Relaxed structures from a DFT study of these cases:
- the Al-O pair (Al on Si's site and O off-centre on a vacant Ni site) in NiSi (Pnma); MnP type structure, 96-site supercell
- Al on Si's site in NiSi (Pnma); MnP type structure, 96-site supercell
- O off-centre on a vacant Ni site in NiSi (Pnma); MnP type structure, 96-site supercell

They can include metastable forms, forms that only their symmetry keeps from distorting, and reference structures, such as a clean host or a free molecule. Many lattices were held, and may come from another functional. Learned potentials proposed many of the starting structures, and made any amorphous part.

A supercell with interstitial O (48 Ni, 1 O and 48 Si atoms), relaxed in r2SCAN:
97
Lattice="0 0 -11.1399 0 -10.0301 -5.5699 -10.2255 0 -5.5699" pbc="T T T"
Ni -10.184 -9.194 -21.234
Si -9.322 -9.194 -19.051
Si -9.305 -5.853 -19.03
Ni -7.713 -7.531 -18.451
Ni -5.16 -7.518 -17.781
Si -6.755 -9.194 -17.176
Si -6.753 -5.856 -17.187
Si -8.58 -7.531 -16.25
Si -3.475 -7.494 -16.294
Si -8.561 -4.187 -16.247
Si -8.594 -0.84 -16.238
Ni -5.063 -9.194 -15.662
Ni -5.073 -5.835 -15.67
Ni -10.165 -2.548 -15.674
Ni -10.163 -9.194 -15.635
Ni -10.159 -5.836 -15.643
Ni -2.439 -9.194 -15.255
Ni -7.611 -9.194 -14.973
Ni -7.628 -5.855 -14.981
Ni -2.507 -5.868 -14.986
Ni -7.628 -2.508 -14.971
Si -6.035 -7.47 -14.405
Si -0.887 -7.466 -14.419
Si -6.035 -4.188 -14.378
Si -6.03 -0.835 -14.405
Si -9.301 -9.194 -13.453
Si -9.298 -5.849 -13.454
Si -4.185 -5.843 -13.464
Si -9.305 -2.505 -13.46
Si -4.216 -2.526 -13.463
Si -4.606 -9.194 -13.399
O -2.963 -9.194 -13.388
Ni -7.712 -7.525 -12.863
Ni -7.715 -4.17 -12.875
Ni -2.595 -4.165 -12.87
Ni -2.602 -0.869 -12.91
Ni -7.713 -0.828 -12.881
Ni -2.516 -7.338 -12.738
Ni -0.037 -7.543 -12.203
Ni -5.197 -7.442 -12.152
Ni -5.159 -4.191 -12.189
Ni -0.024 -4.185 -12.187
Ni -5.16 -0.84 -12.211
Si -6.771 -9.194 -11.581
Si -1.613 -9.194 -11.551
Si -6.788 -5.829 -11.589
Si -6.753 -2.502 -11.617
Si -1.631 -2.51 -11.61
Si -1.617 -5.771 -11.539
Si -8.594 -7.518 -10.668
Si -8.561 -4.171 -10.677
Si -3.471 -4.17 -10.671
Si -3.475 -0.864 -10.724
Si -8.58 -0.828 -10.681
Si -3.487 -7.485 -10.635
Ni -5.06 -9.194 -10.108
Ni -10.165 -5.81 -10.104
Ni -5.088 -5.822 -10.075
Ni -10.159 -2.523 -10.073
Ni -5.073 -2.523 -10.1
Ni -7.634 -9.194 -9.406
Ni -2.521 -9.194 -9.408
Ni -7.628 -5.851 -9.401
Ni -2.514 -5.827 -9.381
Ni -7.628 -2.503 -9.412
Ni -2.507 -2.49 -9.416
Si -6.03 -7.524 -8.835
Si -0.903 -7.511 -8.828
Si -6.035 -4.17 -8.809
Si -0.909 -4.172 -8.801
Si -6.035 -0.889 -8.835
Si -0.887 -0.892 -8.849
Si -4.2 -9.194 -7.897
Si -4.216 -5.832 -7.893
Si -9.298 -2.51 -7.884
Si -4.185 -2.515 -7.894
Ni -2.602 -7.489 -7.34
Ni -7.715 -4.189 -7.305
Ni -2.595 -4.194 -7.3
Ni -7.712 -0.833 -7.293
Ni -2.516 -1.02 -7.168
Ni -0.033 -7.512 -6.631
Ni -5.159 -4.167 -6.619
Ni -0.024 -4.173 -6.617
Ni -5.197 -0.916 -6.582
Ni -0.037 -0.816 -6.633
Si -1.609 -9.194 -6.157
Si -1.631 -5.849 -6.04
Si -1.617 -2.588 -5.969
Si -6.788 -2.529 -6.019
Si -3.471 -4.188 -5.101
Si -3.487 -0.873 -5.065
Ni -5.088 -2.536 -4.505
Ni -2.514 -2.532 -3.811
Si -0.903 -0.848 -3.258
Si -0.909 -4.187 -3.231
Ni -0.033 -0.846 -1.061

A supercell with interstitial O (48 Ni, 1 O and 48 Si atoms), relaxed in r2SCAN:
97
Lattice="0 0 -11.1399 0 -10.0301 -5.5699 -10.2255 0 -5.5699" pbc="T T T"
Ni -10.168 -9.205 -21.222
Si -9.293 -9.214 -19.023
Si -9.369 -5.852 -19.022
Ni -7.741 -7.483 -18.458
Ni -5.139 -7.548 -17.78
Si -6.818 -9.11 -17.18
Si -6.763 -5.885 -17.132
Si -3.419 -7.488 -16.279
Si -8.574 -0.839 -16.267
Si -8.612 -7.511 -16.238
Si -8.613 -4.171 -16.205
Ni -10.173 -9.221 -15.671
Ni -5.067 -5.898 -15.65
Ni -10.191 -5.843 -15.657
Ni -10.202 -2.486 -15.662
Ni -5.03 -9.016 -15.644
Ni -7.629 -9.18 -14.992
Ni -2.487 -9.146 -14.962
Ni -7.643 -5.847 -14.96
Ni -2.503 -5.85 -14.969
Ni -7.617 -2.5 -14.983
Si -0.898 -7.527 -14.387
Si -6.017 -4.199 -14.396
Si -6.026 -0.803 -14.414
Si -6.051 -7.491 -14.345
Si -9.299 -9.206 -13.467
Si -4.215 -9.191 -13.487
Si -4.196 -5.856 -13.459
Si -9.326 -5.826 -13.46
Si -9.303 -2.495 -13.475
Si -4.243 -2.434 -13.412
Ni -7.732 -7.504 -12.866
Ni -2.595 -7.53 -12.882
Ni -7.72 -4.176 -12.884
Ni -2.607 -4.171 -12.887
Ni -7.683 -0.862 -12.859
Ni -2.591 -0.811 -12.894
Ni -5.072 -0.492 -12.285
Ni -5.165 -7.523 -12.186
Ni -0.049 -7.543 -12.194
Ni -5.17 -4.172 -12.22
Ni -0.066 -4.178 -12.173
Si -6.773 -9.203 -11.641
Si -1.634 -9.212 -11.63
Si -1.634 -5.865 -11.621
Si -6.756 -5.833 -11.599
Si -1.656 -2.5 -11.62
Si -6.716 -2.542 -11.514
Si -8.592 -7.528 -10.684
Si -3.475 -7.507 -10.697
Si -8.604 -4.204 -10.685
Si -3.388 -4.242 -10.723
Si -8.563 -0.891 -10.658
Si -3.334 -0.713 -10.723
O -5.645 -1.382 -10.637
Ni -5.085 -9.165 -10.139
Ni -10.189 -5.848 -10.085
Ni -5.072 -5.819 -10.073
Ni -10.208 -2.51 -10.078
Ni -5.022 -3.051 -9.897
Ni -2.477 -9.177 -9.454
Ni -7.629 -9.186 -9.426
Ni -7.679 -5.874 -9.396
Ni -2.49 -5.881 -9.406
Ni -2.532 -2.474 -9.439
Ni -7.688 -2.641 -9.338
Si -6.074 -0.86 -8.964
Si -6.044 -7.496 -8.837
Si -0.872 -7.534 -8.84
Si -0.931 -4.162 -8.832
Si -0.918 -0.833 -8.8
Si -6.106 -4.356 -8.636
Si -4.146 -9.069 -8.023
Si -4.169 -5.867 -7.867
Si -9.347 -2.517 -7.86
Si -4.203 -2.561 -7.846
Ni -2.551 -7.498 -7.321
Ni -2.588 -4.181 -7.288
Ni -7.689 -0.865 -7.34
Ni -2.621 -0.841 -7.312
Ni -7.779 -4.232 -7.226
Ni -5.161 -0.837 -6.677
Ni -0.028 -7.516 -6.634
Ni -0.045 -4.15 -6.629
Ni -0.03 -0.853 -6.615
Ni -5.159 -4.23 -6.534
Si -1.592 -9.156 -6.056
Si -1.62 -5.83 -6.03
Si -6.754 -2.52 -6.036
Si -1.661 -2.497 -6.025
Si -3.465 -4.183 -5.07
Si -3.497 -0.826 -5.125
Ni -5.078 -2.506 -4.502
Ni -2.546 -2.487 -3.824
Si -0.911 -0.835 -3.255
Si -0.926 -4.171 -3.25
Ni -0.047 -0.831 -1.054

A supercell with interstitial O (48 Ni, 1 O and 48 Si atoms), relaxed in r2SCAN:
97
Lattice="0 0 -11.1399 0 -10.0301 -5.5699 -10.2255 0 -5.5699" pbc="T T T"
Ni -10.173 -9.183 -21.21
Si -9.312 -9.215 -19.016
Si -9.315 -5.835 -18.994
Ni -7.715 -7.524 -18.437
Ni -5.163 -7.515 -17.757
Si -6.736 -9.207 -17.214
Si -6.766 -5.857 -17.167
Si -8.591 -7.548 -16.24
Si -3.474 -7.525 -16.234
Si -8.566 -4.178 -16.241
Si -8.605 -0.829 -16.234
Ni -10.18 -9.36 -15.865
Ni -5.071 -9.187 -15.659
Ni -5.08 -5.854 -15.656
Ni -10.188 -2.536 -15.66
Ni -10.181 -5.835 -15.633
Ni -7.583 -9.243 -15.041
Ni -7.637 -5.863 -14.971
Ni -2.528 -5.834 -14.954
Ni -7.615 -2.503 -14.983
Ni -2.515 -9.191 -14.949
Si -6.03 -7.525 -14.391
Si -0.913 -7.503 -14.399
Si -6.016 -4.181 -14.391
Si -6.006 -0.832 -14.395
Si -9.3 -9.566 -13.711
Si -4.199 -9.189 -13.453
O -10.137 -8.147 -13.526
Si -4.211 -5.847 -13.46
Si -9.306 -2.546 -13.491
Si -9.243 -5.743 -13.411
Si -4.195 -2.498 -13.448
Ni -2.592 -7.506 -12.87
Ni -2.614 -4.172 -12.861
Ni -7.667 -4.138 -12.863
Ni -7.696 -0.864 -12.903
Ni -2.59 -0.799 -12.861
Ni -7.637 -7.438 -12.83
Ni -5.131 -7.514 -12.192
Ni -0.044 -7.535 -12.191
Ni -5.139 -4.179 -12.183
Ni -0.04 -4.156 -12.164
Ni -5.13 -0.829 -12.19
Si -1.681 -9.228 -11.672
Si -6.767 -9.152 -11.596
Si -6.736 -5.82 -11.572
Si -1.626 -5.835 -11.606
Si -6.711 -2.496 -11.6
Si -1.667 -2.501 -11.592
Si -8.554 -0.9 -10.757
Si -3.476 -7.515 -10.679
Si -8.56 -4.168 -10.664
Si -3.46 -4.181 -10.668
Si -3.463 -0.823 -10.66
Si -8.551 -7.5 -10.623
Ni -5.076 -9.179 -10.085
Ni -5.055 -5.844 -10.072
Ni -10.187 -2.535 -10.093
Ni -5.054 -2.513 -10.079
Ni -10.199 -5.766 -10.01
Ni -7.624 -9.207 -9.387
Ni -2.544 -9.224 -9.434
Ni -7.624 -5.83 -9.375
Ni -2.502 -5.842 -9.39
Ni -7.612 -2.492 -9.402
Ni -2.523 -2.507 -9.402
Si -1.028 -7.596 -9.109
Si -6.034 -7.513 -8.814
Si -6.017 -4.176 -8.806
Si -0.924 -4.181 -8.794
Si -0.912 -0.851 -8.841
Si -5.995 -0.837 -8.82
Si -4.209 -9.18 -7.889
Si -4.199 -5.85 -7.876
Si -9.29 -2.532 -7.893
Si -4.217 -2.508 -7.883
Ni -2.629 -7.516 -7.29
Ni -7.703 -4.177 -7.295
Ni -2.624 -4.155 -7.303
Ni -2.61 -0.867 -7.325
Ni -7.682 -0.814 -7.284
Ni -0.043 -0.912 -6.684
Ni -5.168 -4.182 -6.613
Ni -0.048 -4.172 -6.587
Ni -5.174 -0.824 -6.622
Ni -0.072 -7.223 -6.358
Si -1.626 -9.165 -5.982
Si -1.72 -5.785 -5.987
Si -6.757 -2.504 -6.029
Si -1.654 -2.512 -6.03
Si -3.494 -4.174 -5.097
Si -3.497 -0.85 -5.129
Ni -5.075 -2.507 -4.515
Ni -2.535 -2.508 -3.836
Si -0.967 -0.882 -3.294
Si -0.93 -4.149 -3.203
Ni -0.051 -0.907 -1.043

A supercell with interstitial O (48 Ni, 1 O and 48 Si atoms), relaxed in r2SCAN:
97
Lattice="0 0 -11.1399 0 -10.0301 -5.5699 -10.2255 0 -5.5699" pbc="T T T"
Ni -10.16 -9.281 -21.295
Si -9.308 -9.212 -19.05
Si -9.275 -5.851 -19.034
Ni -7.727 -7.523 -18.465
Ni -5.152 -7.503 -17.763
Si -6.765 -9.177 -17.193
Si -6.805 -5.851 -17.194
Si -8.616 -7.534 -16.263
Si -8.616 -4.167 -16.263
Si -3.518 -7.404 -16.21
Ni -10.196 -9.241 -15.676
Ni -5.109 -9.192 -15.665
Ni -10.196 -2.461 -15.676
Ni -10.195 -5.851 -15.64
Ni -5.219 -5.851 -15.625
Ni -7.635 -9.186 -14.993
Ni -2.588 -9.141 -15.021
Ni -7.677 -5.851 -14.994
Ni -7.635 -2.515 -14.993
Si -0.905 -7.759 -14.45
Si -6.051 -7.52 -14.376
Si -6.051 -4.182 -14.376
Si -6.038 -0.84 -14.406
Si -4.052 -5.851 -13.558
Ni -1.298 -5.851 -13.625
Si -9.308 -9.212 -13.495
Si -4.247 -9.19 -13.462
Si -9.308 -2.489 -13.495
Si -4.247 -2.512 -13.462
Si -9.321 -5.851 -13.45
Ni -7.73 -7.517 -12.881
Ni -7.73 -4.185 -12.881
Ni -7.712 -0.834 -12.89
Ni -2.633 -0.831 -12.888
Ni -2.657 -7.653 -12.831
Ni -2.657 -4.048 -12.831
Ni -0.062 -7.571 -12.185
Ni -5.161 -7.477 -12.206
Ni -5.161 -4.225 -12.206
Ni -0.062 -4.131 -12.185
Ni -5.179 -0.824 -12.206
Si -1.667 -9.252 -11.578
Si -6.753 -9.18 -11.623
Si -6.761 -5.851 -11.619
Si -6.753 -2.522 -11.623
Si -1.667 -2.449 -11.578
Si -1.705 -5.851 -11.502
Si -8.581 -7.534 -10.682
Si -3.495 -7.542 -10.662
Si -8.581 -4.168 -10.682
Si -3.495 -4.16 -10.662
Si -8.556 -0.821 -10.711
Si -3.503 -0.818 -10.686
Ni -10.16 -2.42 -10.155
Ni -5.084 -9.204 -10.096
Ni -10.069 -5.851 -10.129
Ni -5.089 -5.851 -10.086
Ni -5.084 -2.497 -10.096
Ni -7.62 -9.205 -9.421
Ni -2.541 -9.221 -9.408
Ni -7.606 -5.851 -9.424
Ni -2.53 -5.851 -9.398
Ni -7.62 -2.497 -9.421
Ni -2.541 -2.48 -9.408
Si -0.915 -7.563 -8.851
Si -0.915 -4.139 -8.851
Si -6.031 -7.528 -8.829
Si -6.031 -4.174 -8.829
Si -6.038 -0.831 -8.836
Si -0.957 -0.825 -8.825
Si -4.227 -9.192 -7.901
Si -4.202 -5.851 -7.893
Si -9.308 -2.49 -7.91
Si -4.227 -2.51 -7.901
Ni -2.603 -7.565 -7.363
Ni -2.603 -4.136 -7.363
Ni -7.727 -4.179 -7.325
Ni -7.712 -0.838 -7.32
Ni -2.633 -0.84 -7.318
Ni -0.05 -7.589 -6.633
Ni -5.152 -4.199 -6.623
Ni -0.05 -4.113 -6.633
Ni -0.049 -0.852 -6.644
Ni -5.179 -0.848 -6.636
Si -1.451 -5.851 -6.304
Si -6.765 -2.525 -6.053
Si -1.692 -9.187 -6.035
Si -1.692 -2.515 -6.035
Si -3.518 -4.298 -5.07
Si -8.556 -0.85 -5.141
Si -3.503 -0.854 -5.116
O -2.602 -5.851 -5.005
Ni -5.109 -2.509 -4.525
Ni -2.588 -2.561 -3.881
Si -0.905 -3.942 -3.31
Si -0.957 -0.847 -3.255
Ni -0.049 -0.82 -1.074

A supercell with Al in place of Si and O in place of Ni (1 Al, 47 Ni, 1 O and 47 Si atoms), relaxed in r2SCAN:
96
Lattice="0 0 -11.1399 0 -10.0301 -5.5699 -10.2255 0 -5.5699" pbc="T T T"
Ni -10.156 -9.191 -21.205
Si -9.334 -9.189 -19.018
Si -9.322 -5.856 -19.029
Ni -7.715 -7.524 -18.44
Ni -5.139 -7.629 -17.76
Si -6.725 -5.875 -17.179
Si -6.78 -9.214 -17.146
Si -8.586 -4.19 -16.267
Si -8.566 -7.511 -16.241
Si -3.471 -7.532 -16.225
Si -8.578 -0.842 -16.239
Ni -10.175 -9.189 -15.666
Ni -10.184 -5.851 -15.652
Ni -5.06 -5.846 -15.655
Ni -10.188 -2.508 -15.664
Ni -5.071 -9.168 -15.636
Ni -7.615 -9.184 -14.966
Ni -2.52 -9.206 -14.958
Ni -7.616 -5.819 -14.977
Ni -2.516 -5.836 -14.972
Ni -7.626 -2.552 -14.974
Si -6.195 -0.828 -14.646
Si -6.018 -7.491 -14.377
Si -0.917 -7.521 -14.378
Si -5.976 -4.151 -14.352
Si -9.297 -9.171 -13.462
Si -9.316 -5.836 -13.47
Si -9.34 -2.522 -13.468
Si -4.205 -9.181 -13.449
Si -4.197 -5.81 -13.447
O -5.114 -0.735 -13.317
Al -4.184 -2.327 -13.229
Ni -7.71 -7.487 -12.884
Ni -2.601 -7.512 -12.868
Ni -7.721 -4.192 -12.875
Ni -2.58 -4.201 -12.856
Ni -7.82 -0.844 -12.857
Ni -2.407 -0.738 -12.818
Ni -5.148 -7.491 -12.196
Ni -0.043 -7.52 -12.175
Ni -5.187 -4.177 -12.155
Ni -0.041 -4.176 -12.191
Si -6.762 -9.164 -11.64
Si -1.651 -9.196 -11.598
Si -1.638 -5.852 -11.592
Si -6.751 -5.847 -11.587
Si -6.781 -2.503 -11.597
Si -1.644 -2.492 -11.622
Si -8.587 -7.501 -10.687
Si -3.455 -7.524 -10.681
Si -8.573 -4.186 -10.678
Si -3.473 -4.18 -10.68
Si -8.578 -0.838 -10.678
Si -3.537 -0.817 -10.749
Ni -5.081 -9.132 -10.153
Ni -5.065 -5.88 -10.066
Ni -10.191 -5.84 -10.078
Ni -10.175 -2.513 -10.091
Ni -5.063 -2.527 -10.101
Ni -7.632 -9.155 -9.408
Ni -2.534 -9.214 -9.401
Ni -7.627 -5.87 -9.397
Ni -2.517 -5.865 -9.398
Ni -7.611 -2.521 -9.404
Ni -2.528 -2.494 -9.418
Si -6.02 -0.838 -8.859
Si -6 -7.552 -8.785
Si -0.913 -7.533 -8.819
Si -6.011 -4.206 -8.816
Si -0.929 -4.173 -8.817
Si -0.933 -0.841 -8.828
Si -4.198 -5.894 -7.862
Si -9.288 -2.522 -7.89
Si -4.202 -2.515 -7.894
Si -4.162 -9.302 -7.842
Ni -2.579 -7.529 -7.286
Ni -7.704 -4.214 -7.316
Ni -2.608 -4.188 -7.295
Ni -7.698 -0.833 -7.307
Ni -2.606 -0.838 -7.294
Ni -0.035 -7.503 -6.617
Ni -5.144 -4.2 -6.63
Ni -0.053 -4.182 -6.611
Ni -10.207 -0.828 -6.63
Ni -5.162 -0.834 -6.649
Ni -0.078 -0.845 -6.623
Si -6.761 -2.534 -6.07
Si -1.597 -9.154 -5.973
Si -1.65 -5.848 -6.024
Si -1.656 -2.51 -6.019
Si -3.474 -4.154 -5.083
Si -3.513 -0.848 -5.087
Ni -5.095 -2.543 -4.579
Ni -2.518 -2.476 -3.824
Si -0.866 -0.833 -3.269
Si -0.925 -4.158 -3.244

A supercell with Al in place of Si and O in place of Ni (1 Al, 47 Ni, 1 O and 47 Si atoms), relaxed in r2SCAN:
96
Lattice="0 0 -11.1399 0 -10.0301 -5.5699 -10.2255 0 -5.5699" pbc="T T T"
Ni -10.175 -9.191 -21.22
Si -9.302 -9.206 -19.026
Si -9.308 -5.853 -19.035
Ni -7.708 -7.523 -18.444
Ni -5.16 -7.56 -17.767
Si -6.74 -5.836 -17.189
Si -6.8 -9.166 -17.144
Si -8.598 -4.175 -16.276
Si -8.598 -0.84 -16.276
Si -8.579 -7.505 -16.24
Si -3.5 -7.49 -16.233
Ni -10.177 -9.185 -15.668
Ni -10.175 -5.854 -15.65
Ni -5.085 -5.716 -15.65
Ni -5.082 -9.149 -15.63
Ni -7.623 -9.175 -14.97
Ni -2.521 -9.156 -14.958
Ni -7.635 -5.824 -14.985
Ni -2.507 -5.841 -14.982
Ni -7.787 -2.508 -15.018
O -5.165 -2.508 -14.49
Si -6.028 -7.463 -14.407
Si -0.908 -7.515 -14.379
Si -6.041 -4.038 -14.398
Si -6.041 -0.977 -14.398
Si -9.308 -9.192 -13.465
Si -4.216 -9.155 -13.461
Si -9.302 -5.839 -13.456
Si -4.215 -5.81 -13.494
Si -9.36 -2.508 -13.444
Al -4.043 -2.508 -13.069
Ni -7.708 -7.523 -12.874
Ni -2.601 -7.498 -12.868
Ni -2.548 -4.279 -12.864
Ni -7.702 -4.161 -12.871
Ni -7.702 -0.854 -12.871
Ni -2.548 -0.736 -12.864
Ni -5.16 -7.485 -12.197
Ni -0.034 -7.53 -12.191
Ni -0.04 -4.185 -12.201
Ni -5.199 -4.335 -12.101
Ni -5.199 -0.68 -12.101
Si -1.649 -2.508 -11.651
Si -6.74 -9.209 -11.619
Si -1.656 -9.188 -11.602
Si -6.8 -5.879 -11.574
Si -1.627 -5.886 -11.563
Si -6.711 -2.508 -11.618
Si -3.5 -7.555 -10.663
Si -8.579 -7.54 -10.67
Si -8.574 -4.183 -10.672
Si -3.467 -4.221 -10.671
Si -8.574 -0.832 -10.672
Si -3.467 -0.794 -10.671
Ni -5.085 -9.329 -10.08
Ni -10.177 -5.86 -10.098
Ni -5.082 -5.896 -10.06
Ni -10.138 -2.508 -10.089
Ni -5.049 -2.508 -10.102
Ni -0.017 -2.508 -10.089
Ni -7.635 -9.221 -9.415
Ni -2.507 -9.205 -9.412
Ni -7.623 -5.87 -9.4
Ni -2.521 -5.889 -9.388
Ni -7.612 -2.508 -9.416
Ni -2.524 -2.508 -9.427
Si -6.028 -7.583 -8.837
Si -0.908 -7.53 -8.809
Si -6.018 -4.186 -8.837
Si -0.934 -4.194 -8.822
Si -6.018 -0.829 -8.837
Si -0.934 -0.821 -8.822
Si -4.215 -9.236 -7.924
Si -4.216 -5.89 -7.891
Si -9.285 -2.508 -7.882
Si -4.193 -2.508 -7.88
Ni -2.601 -7.547 -7.298
Ni -7.697 -4.169 -7.313
Ni -2.611 -4.195 -7.314
Ni -7.697 -0.846 -7.313
Ni -2.611 -0.82 -7.314
Ni -0.034 -7.516 -6.621
Ni -5.152 -4.186 -6.649
Ni -0.045 -4.185 -6.616
Ni -5.152 -0.829 -6.649
Ni -0.045 -0.83 -6.616
Si -1.627 -9.159 -5.993
Si -1.656 -5.857 -6.032
Si -6.681 -2.508 -5.965
Si -1.635 -2.508 -6.047
Si -3.454 -4.139 -5.123
Si -3.454 -0.876 -5.123
Ni -2.39 -2.508 -3.882
Si -0.881 -4.185 -3.257
Si -0.881 -0.83 -3.257
Ni -0.04 -0.83 -1.061

A supercell with Al in place of Si and O in place of Ni (1 Al, 47 Ni, 1 O and 47 Si atoms), relaxed in r2SCAN:
96
Lattice="0 0 -11.1399 0 -10.0301 -5.5699 -10.2255 0 -5.5699" pbc="T T T"
Ni -10.194 -9.201 -21.208
Si -9.307 -9.208 -19.014
Si -9.323 -5.844 -19.029
Ni -7.727 -7.504 -18.431
Ni -5.161 -7.525 -17.762
Si -6.78 -5.826 -17.154
Si -6.799 -9.145 -17.145
Si -3.462 -7.516 -16.252
Si -8.581 -7.47 -16.21
Si -8.629 -4.04 -16.186
Si -8.629 -0.975 -16.186
O -7.704 -2.508 -16.109
Ni -10.175 -9.177 -15.655
Ni -5.084 -9.135 -15.651
Ni -5.067 -5.864 -15.669
Ni -10.194 -5.844 -15.638
Ni -7.638 -9.174 -14.974
Ni -2.516 -9.187 -14.968
Ni -2.503 -5.859 -14.972
Ni -7.641 -5.712 -14.986
Si -6.067 -7.483 -14.387
Si -0.908 -7.528 -14.378
Si -5.996 -4.154 -14.364
Si -5.996 -0.861 -14.364
Si -9.323 -9.201 -13.459
Si -4.201 -9.161 -13.476
Si -4.209 -5.849 -13.48
Si -9.242 -2.508 -13.538
Si -9.307 -5.837 -13.444
Al -4.197 -2.508 -13.361
Ni -7.727 -7.541 -12.861
Ni -2.592 -7.514 -12.867
Ni -7.721 -4.198 -12.853
Ni -2.567 -4.245 -12.873
Ni -7.721 -0.817 -12.853
Ni -2.567 -0.77 -12.873
Ni -5.161 -7.52 -12.192
Ni -0.033 -7.514 -12.183
Ni -0.015 -4.153 -12.184
Ni -5.21 -4.294 -12.146
Ni -5.21 -0.721 -12.146
Si -6.725 -2.508 -11.663
Si -1.709 -2.508 -11.661
Si -6.78 -9.219 -11.584
Si -1.634 -9.196 -11.599
Si -6.799 -5.9 -11.575
Si -1.627 -5.855 -11.585
Si -3.462 -7.529 -10.682
Si -8.578 -4.184 -10.671
Si -3.494 -4.211 -10.696
Si -8.578 -0.831 -10.671
Si -3.494 -0.804 -10.696
Si -8.581 -7.575 -10.64
Ni -5.067 -9.181 -10.099
Ni -10.175 -5.869 -10.085
Ni -5.084 -5.91 -10.081
Ni -10.165 -2.508 -10.086
Ni -5.075 -2.508 -10.105
Ni -0.129 -2.508 -10.058
Ni -7.641 -9.333 -9.417
Ni -2.503 -9.187 -9.402
Ni -7.638 -5.871 -9.404
Ni -2.516 -5.858 -9.398
Ni -7.61 -2.508 -9.435
Ni -2.57 -2.508 -9.433
Si -6.016 -4.209 -8.857
Si -6.016 -0.806 -8.857
Si -6.067 -7.562 -8.817
Si -0.908 -7.518 -8.808
Si -0.944 -4.18 -8.794
Si -0.944 -0.835 -8.794
Si -4.209 -9.196 -7.911
Si -4.201 -5.884 -7.906
Si -9.274 -2.508 -7.896
Si -4.197 -2.508 -7.889
Ni -7.695 -4.217 -7.352
Ni -7.695 -0.798 -7.352
Ni -2.592 -7.531 -7.297
Ni -2.614 -4.185 -7.294
Ni -2.614 -0.83 -7.294
Ni -0.033 -7.531 -6.614
Ni -5.144 -4.229 -6.625
Ni -0.035 -4.162 -6.62
Ni -0.035 -0.853 -6.62
Ni -5.144 -0.786 -6.625
Si -6.559 -2.508 -6.278
Si -1.627 -9.19 -6.015
Si -1.634 -5.849 -6.029
Si -1.626 -2.508 -6.046
Si -3.45 -4.177 -5.086
Si -3.45 -0.838 -5.086
Ni -4.974 -2.508 -4.519
Ni -2.446 -2.508 -3.856
Si -0.898 -4.183 -3.252
Si -0.898 -0.832 -3.252
Ni -0.015 -0.862 -1.045

A supercell with Al in place of Si and O in place of Ni (1 Al, 47 Ni, 1 O and 47 Si atoms), relaxed in r2SCAN:
96
Lattice="0 0 -11.1399 0 -10.0301 -5.5699 -10.2255 0 -5.5699" pbc="T T T"
Ni -10.172 -9.204 -21.234
Si -9.298 -9.196 -19.034
Si -9.304 -5.852 -19.02
Ni -7.707 -7.496 -18.443
Ni -5.154 -7.552 -17.774
Si -6.784 -9.157 -17.169
Si -6.674 -5.848 -17.1
Si -8.608 -7.522 -16.263
Si -3.444 -7.499 -16.259
Si -8.607 -4.165 -16.275
Si -8.578 -0.846 -16.256
Ni -10.185 -9.202 -15.66
Ni -10.201 -2.499 -15.671
Ni -5.091 -9.057 -15.639
Ni -7.651 -9.199 -14.984
Ni -2.511 -9.199 -14.968
Ni -7.786 -5.837 -15.02
Ni -2.402 -5.848 -14.994
Ni -7.64 -2.51 -14.991
O -5.155 -5.862 -14.541
Si -0.883 -7.537 -14.391
Si -6.082 -7.389 -14.45
Si -6.058 -4.313 -14.43
Si -6.017 -0.869 -14.412
Si -9.316 -9.183 -13.46
Si -4.235 -9.163 -13.48
Si -9.31 -2.52 -13.469
Si -9.358 -5.848 -13.441
Al -4.241 -2.534 -13.392
Si -4.001 -5.85 -13.244
Ni -2.59 -7.577 -12.876
Ni -7.696 -7.51 -12.885
Ni -7.697 -4.206 -12.88
Ni -2.552 -4.18 -12.868
Ni -7.711 -0.845 -12.878
Ni -2.576 -0.797 -12.865
Ni -0.052 -7.533 -12.198
Ni -0.047 -4.173 -12.203
Ni -5.205 -0.738 -12.161
Ni -5.141 -7.543 -12.146
Ni -5.184 -4.256 -12.097
Si -6.756 -9.187 -11.607
Si -1.642 -9.223 -11.583
Si -6.761 -5.878 -11.582
Si -1.634 -5.867 -11.602
Si -6.726 -2.513 -11.634
Si -1.659 -2.482 -11.621
Si -8.578 -7.534 -10.674
Si -8.574 -4.171 -10.683
Si -3.463 -4.164 -10.665
Si -8.578 -0.84 -10.688
Si -3.508 -0.794 -10.689
Si -3.455 -7.548 -10.648
Ni -5.076 -9.197 -10.092
Ni -10.153 -5.853 -10.089
Ni -5.065 -5.876 -10.052
Ni -0.001 -5.849 -10.077
Ni -10.168 -2.501 -10.103
Ni -5.071 -2.49 -10.103
Ni -7.618 -9.22 -9.412
Ni -2.517 -9.236 -9.404
Ni -2.52 -5.85 -9.403
Ni -7.63 -5.85 -9.407
Ni -7.612 -2.494 -9.421
Ni -2.53 -2.467 -9.416
Si -6.02 -0.793 -8.856
Si -6.032 -7.535 -8.816
Si -0.932 -7.541 -8.819
Si -6.02 -4.175 -8.836
Si -0.937 -4.154 -8.824
Si -0.915 -0.833 -8.814
Si -4.207 -9.222 -7.915
Si -4.204 -5.859 -7.858
Si -9.29 -2.507 -7.898
Si -4.211 -2.481 -7.909
Ni -2.61 -7.535 -7.31
Ni -7.699 -4.199 -7.312
Ni -2.614 -4.165 -7.311
Ni -7.701 -0.821 -7.312
Ni -2.609 -0.819 -7.3
Ni -0.046 -7.524 -6.615
Ni -5.153 -4.162 -6.649
Ni -0.048 -4.17 -6.619
Ni -5.163 -0.828 -6.635
Ni -0.039 -0.844 -6.629
Si -6.754 -2.522 -6.054
Si -1.646 -9.185 -6.014
Si -1.646 -5.847 -6.037
Si -1.655 -2.5 -6.032
Si -3.456 -4.19 -5.111
Si -3.522 -0.885 -5.078
Ni -5.101 -2.634 -4.521
Ni -2.481 -2.51 -3.848
Si -0.875 -4.166 -3.257
Si -0.904 -0.848 -3.245
Ni -0.031 -0.831 -1.058
